Relaxed surfaces of TlSb2Ni17Nb3Ta2 (P4/mmm)

Miller indices refer to the conventional cell with roughly a = 3.6 Å, c = 27.0 Å. A slab's termination, or an adsorbate's site, needn't be the most stable one. Unless it was free, the lattice is the bulk crystal's, which may come from another functional.

A (113) slab (15 Nb, 85 Ni, 10 Sb, 10 Ta and 5 Tl atoms), relaxed in r2SCAN with the first 45 atoms held:
125
Lattice="5.0891 0 0 2.5445 28.1625 0 0 0 26.8651" pbc="T T F"
Ni 3.817 21.602 11.181
Ni 6.361 21.602 11.181
Ta 2.545 8.094 11.342
Ni 5.089 8.093 11.342
Ni 1.272 13.802 11.628
Ni 3.817 13.802 11.628
Sb 2.545 0.284 11.787
Nb 2.545 19.485 11.907
Ni 5.089 19.559 11.927
Ni 1.272 5.975 12.067
Ni 3.817 5.975 12.067
Ni 2.545 11.667 12.349
Nb 5.089 11.667 12.349
Ni 3.817 17.36 12.63
Ni 6.361 17.36 12.63
Nb 2.545 3.849 12.791
Ni 5.089 3.776 12.77
Sb 2.545 23.051 12.911
Ni 1.272 9.532 13.069
Ni 3.817 9.532 13.069
Ta 2.545 15.241 13.355
Ni 5.089 15.242 13.355
Ni 1.272 1.733 13.516
Ni 3.817 1.733 13.516
Ni 3.817 20.912 13.63
Ni 6.361 20.912 13.63
Tl 5.089 25.404 13.573
Ni 2.545 7.403 13.791
Ta 5.089 7.404 13.792
Ni 1.272 13.113 14.077
Ni 3.817 13.113 14.077
Sb 2.545 27.757 14.236
Nb 5.089 18.796 14.356
Ni 2.545 18.869 14.377
Ni 1.272 5.285 14.517
Ni 3.817 5.285 14.517
Nb 2.545 10.978 14.798
Ni 5.089 10.978 14.798
Ni 3.817 16.67 15.079
Ni 6.361 16.67 15.079
Ni 2.545 3.086 15.219
Nb 5.089 3.16 15.24
Sb 5.089 22.361 15.36
Ni 1.272 8.843 15.518
Ni 3.817 8.843 15.518
Ni 2.545 12.951 7.527
Nb 5.089 13.016 7.568
Ni 3.801 18.638 7.898
Ni 6.377 18.638 7.898
Nb 2.545 5.348 8.003
Ni 5.089 5.259 7.969
Sb 2.545 24.305 8.143
Ni 1.309 10.931 8.242
Ni 3.78 10.931 8.242
Ni 5.089 16.631 8.42
Ta 2.545 16.578 8.544
Tl 5.089 26.99 8.464
Ni 1.262 3.28 8.653
Ni 3.827 3.28 8.653
Ni 3.733 22.22 8.848
Ni 6.445 22.22 8.848
Ni 2.545 8.84 8.889
Ta 5.089 8.823 8.944
Ni 3.83 14.48 9.121
Ni 6.348 14.48 9.121
Sb 5.089 1.097 9.206
Ni 2.545 20.183 9.391
Nb 5.089 20.173 9.437
Ni 1.281 6.729 9.581
Ni 3.808 6.729 9.581
Ni 5.089 12.329 9.877
Nb 2.545 12.368 9.888
Ni 3.811 18.015 10.234
Ni 6.367 18.015 10.234
Sb 5.089 23.796 10.192
Ni 2.545 4.5 10.301
Nb 5.089 4.599 10.326
Ni 1.266 10.203 10.655
Ni 3.823 10.203 10.655
Ni 2.545 15.909 10.91
Ta 5.089 15.916 10.855
Tl 2.545 26.216 10.987
Ni 1.268 2.429 11.061
Ni 3.821 2.429 11.061
Ni 2.545 14.544 15.795
Ta 5.089 14.533 15.834
Ni 1.285 1.077 15.917
Ni 3.804 1.077 15.917
Ni 3.812 20.221 16.084
Ni 6.366 20.221 16.084
Ni 5.089 6.761 16.244
Tl 2.545 24.57 16.15
Ta 2.545 6.726 16.279
Ni 1.28 12.425 16.478
Ni 3.809 12.425 16.478
Nb 2.545 18.055 16.816
Ni 5.089 18.154 16.845
Ni 1.266 4.626 16.909
Ni 3.823 4.626 16.909
Sb 5.089 27.009 16.9
Nb 5.089 10.252 17.239
Ni 2.545 10.241 17.363
Ni 3.83 15.932 17.558
Ni 6.349 15.932 17.558
Nb 2.545 2.467 17.705
Ni 5.089 2.461 17.747
Sb 2.545 21.552 17.941
Ni 1.325 8.13 17.952
Ni 3.764 8.13 17.952
Ni 1.187 0.413 18.245
Ni 3.902 0.413 18.245
Ta 2.545 13.856 18.168
Ni 5.089 13.812 18.285
Ni 3.807 19.372 18.493
Ni 6.371 19.372 18.493
Ta 5.089 6.064 18.586
Ni 2.545 6.024 18.714
Tl 5.089 23.825 18.682
Ni 1.28 11.791 18.8
Ni 3.809 11.791 18.8
Sb 2.545 26.493 18.963
Nb 5.089 17.305 19.144
Ni 1.258 3.996 19.244
Ni 3.831 3.996 19.244
Ni 2.545 17.395 19.175
